Relaxed structures: Hf2Zr2Ni3As8

The amount of Si in Hf2Zr2Ni3As8 was varied, by putting it in place of one As atom (site 3 of 4) in cells of 30 and 15 atoms. In each cell the atoms and the lattice relaxed.

Si substituting for As (site 3 of 4) in Hf2Zr2Ni3As8 (P-4m2), 6.25% Si, relaxed in r2SCAN:
30
Lattice="-3.8091 3.8101 0 -3.8091 -3.8101 0 3.8091 0 17.3916" pbc="T T T"
Ni -1.904 -1.905 0.001
Ni -1.905 1.905 0.001
As -5.714 0 1.412
As -1.905 0 1.412
Hf -3.809 -1.905 2.301
Hf -3.809 1.905 2.294
As -1.905 -1.905 4.42
As -3.809 -0.006 4.419
As 0 0.006 4.419
As -1.904 1.905 4.42
Zr -5.714 0 6.564
Zr -1.905 0 6.564
As -3.809 1.905 7.471
Si -3.809 -1.905 7.552
Ni -1.925 -1.905 8.672
Ni -1.884 1.905 8.672
As -1.905 0 9.881
As 1.905 0 9.881
Zr 0 1.905 10.835
Zr 0 -1.905 10.854
As -1.901 -1.905 12.978
As -3.809 0 12.976
As 0 0 12.976
As -1.908 1.905 12.978
Hf -1.905 0 15.092
Hf 1.905 0 15.092
As 0 -1.905 15.98
As 0 1.905 15.979
Ni 0 0.001 17.389
Ni 0 3.809 17.389

Si substituting for As (site 3 of 4) in Hf2Zr2Ni3As8 (P-4m2), 6.25% Si, relaxed in PBEsol:
30
Lattice="-3.7866 3.7894 0 -3.7866 -3.7894 0 3.7866 0 17.1888" pbc="T T T"
Ni -1.893 -1.895 0.002
Ni -3.787 0.001 -0.001
Ni 0 -0.001 -0.001
Ni -1.893 1.895 0.002
As -5.68 0 1.419
As -1.893 0 1.419
Hf -3.787 -1.895 2.263
Hf -3.787 1.895 2.256
As -1.894 -1.895 4.37
As -3.787 -0.007 4.372
As 0 0.007 4.372
As -1.893 1.895 4.37
Zr -5.68 0 6.48
Zr -1.893 0 6.48
Si -3.787 -1.895 7.434
As -3.787 1.895 7.361
Ni -1.911 -1.895 8.571
Ni -1.876 1.895 8.571
As -1.893 0 9.783
As 1.893 0 9.783
Zr 0 -1.895 10.728
Zr 0 1.895 10.711
As -1.89 -1.895 12.828
As -3.787 -0.001 12.823
As 0 0.001 12.823
As -1.896 1.895 12.828
Hf -1.893 0 14.93
Hf 1.893 0 14.93
As 0 -1.895 15.774
As 0 1.895 15.774

Si substituting for As (site 3 of 4) in Hf2Zr2Ni3As8 (P-4m2), 12.5% Si, relaxed in r2SCAN:
15
Lattice="3.8208 0 0 0 3.807 0 0 0 17.3108" pbc="T T T"
Ni 0 0 0.003
Ni 1.91 1.903 -0.001
As 1.91 0 1.421
Hf 0 1.903 2.281
As 0 0 4.423
As 1.91 1.903 4.413
Zr 1.91 0 6.556
Si 0 1.903 7.525
Ni 1.91 1.903 8.613
As 1.91 0 9.797
Zr 0 1.903 10.757
As 0 0 12.903
As 1.91 1.903 12.899
Hf 1.91 0 15.031
As 0 1.903 15.897

Si substituting for As (site 3 of 4) in Hf2Zr2Ni3As8 (P-4m2), 12.5% Si, relaxed in PBEsol:
15
Lattice="3.7997 0 0 0 3.7898 0 0 0 17.0852" pbc="T T T"
Ni 0 0 0.004
Ni 1.9 1.895 0.004
As 1.9 0 1.427
Hf 0 1.895 2.242
As 0 0 4.375
As 1.9 1.895 4.361
Zr 1.9 0 6.467
Si 0 1.895 7.392
Ni 1.9 1.895 8.497
As 1.9 0 9.685
Zr 0 1.895 10.618
As 0 0 12.732
As 1.9 1.895 12.73
Hf 1.9 0 14.847
As 0 1.895 15.672

Si substituting for As (site 3 of 4) in Hf2Zr2Ni3As8 (P-4m2), 12.5% Si, relaxed in HSE06:
15
Lattice="3.8115 0 0 0 3.7995 0 0 0 17.211" pbc="T T T"
Ni 0 0 0.002
Ni 1.906 1.9 0.003
As 1.906 0 1.416
Hf 0 1.9 2.25
As 0 0 4.411
As 1.906 1.9 4.397
Zr 1.906 0 6.52
Si 0 1.9 7.475
Ni 1.906 1.9 8.563
As 1.906 0 9.737
Zr 0 1.9 10.693
As 0 0 12.82
As 1.906 1.9 12.817
Hf 1.906 0 14.96
As 0 1.9 15.805
